Relaxed point defects in Zn5Te4Se (P3m1)

Each is one defect in a periodic cell, named by the atoms that it adds and removes. Nearby atoms may have rearranged, and its site needn't be the most stable one. Unless it was free, the lattice is the bulk crystal's, which may come from another functional.

One interstitial Li atom (LiSe8Te32Zn40, net moment 0.6 μB), relaxed in r2SCAN with the lattice free:
81
Lattice="4.2742 7.4032 0 4.2742 -7.4032 0 0 0 -34.9341" pbc="T T T"
Te 4.273 -0.004 -32.292
Te 2.136 3.697 -32.292
Te 6.41 3.698 -32.34
Te 4.274 7.399 -32.292
Zn 4.228 -4.913 -31.381
Zn 2.136 -1.29 -31.381
Zn 4.318 2.49 -31.381
Zn 6.41 -1.238 -31.325
Li 2.136 1.23 -29.932
Se 4.313 -4.962 -28.914
Se 2.136 -1.192 -28.914
Se 6.41 -1.238 -28.885
Se 4.234 2.441 -28.914
Zn 6.41 3.698 -28.213
Zn 6.41 -3.666 -28.143
Zn 4.308 -0.024 -28.143
Zn 8.513 -0.024 -28.143
Te 4.275 -0.005 -25.513
Te 2.136 3.7 -25.513
Te 6.41 3.698 -25.544
Te 4.271 7.398 -25.513
Zn 4.265 -4.934 -24.585
Zn 2.136 -1.248 -24.585
Zn 6.41 -1.238 -24.569
Zn 4.282 2.469 -24.585
Se 4.273 -4.939 -22.134
Se 2.136 -1.238 -22.134
Se 6.41 -1.238 -22.122
Se 4.274 2.464 -22.134
Zn 6.41 3.698 -21.454
Zn 0.001 -0.003 -21.449
Zn 4.271 -0.003 -21.449
Zn 2.136 3.695 -21.449
Te 4.273 -0.004 -18.78
Te 2.136 3.697 -18.78
Te 6.41 3.698 -18.783
Te 4.274 7.399 -18.78
Zn 4.272 -4.939 -17.87
Zn 2.136 -1.239 -17.87
Zn 6.41 -1.238 -17.871
Zn 4.274 2.464 -17.87
Te 4.273 -4.939 -15.212
Te 2.136 -1.238 -15.212
Te 6.41 -1.238 -15.213
Te 4.274 2.464 -15.212
Zn 4.273 -0.004 -14.302
Zn 2.136 3.698 -14.302
Zn 6.41 3.698 -14.301
Zn 4.273 7.399 -14.302
Te 4.273 -0.004 -11.644
Te 2.136 3.697 -11.644
Te 6.41 3.698 -11.643
Te 4.274 7.399 -11.644
Zn 4.273 -4.939 -10.733
Zn 2.136 -1.238 -10.733
Zn 6.41 -1.238 -10.735
Zn 4.273 2.464 -10.733
Te 4.273 -4.939 -8.074
Te 2.136 -1.238 -8.074
Te 6.41 -1.238 -8.077
Te 4.273 2.464 -8.074
Zn 4.274 -0.005 -7.166
Zn 2.136 3.699 -7.166
Zn 6.41 3.698 -7.164
Zn 4.272 7.399 -7.166
Te 4.276 -0.005 -4.507
Te 2.136 3.7 -4.507
Te 6.41 3.698 -4.505
Te 4.271 7.398 -4.507
Zn 4.276 -4.941 -3.601
Zn 2.136 -1.235 -3.601
Zn 6.41 -1.238 -3.587
Zn 4.271 2.462 -3.601
Te 4.279 -4.943 -0.942
Te 2.136 -1.231 -0.942
Te 6.41 -1.238 -0.924
Te 4.267 2.46 -0.942
Zn 6.41 3.698 -0.068
Zn 0.001 -0.003 -0.019
Zn 4.271 -0.003 -0.019
Zn 2.136 3.695 -0.019
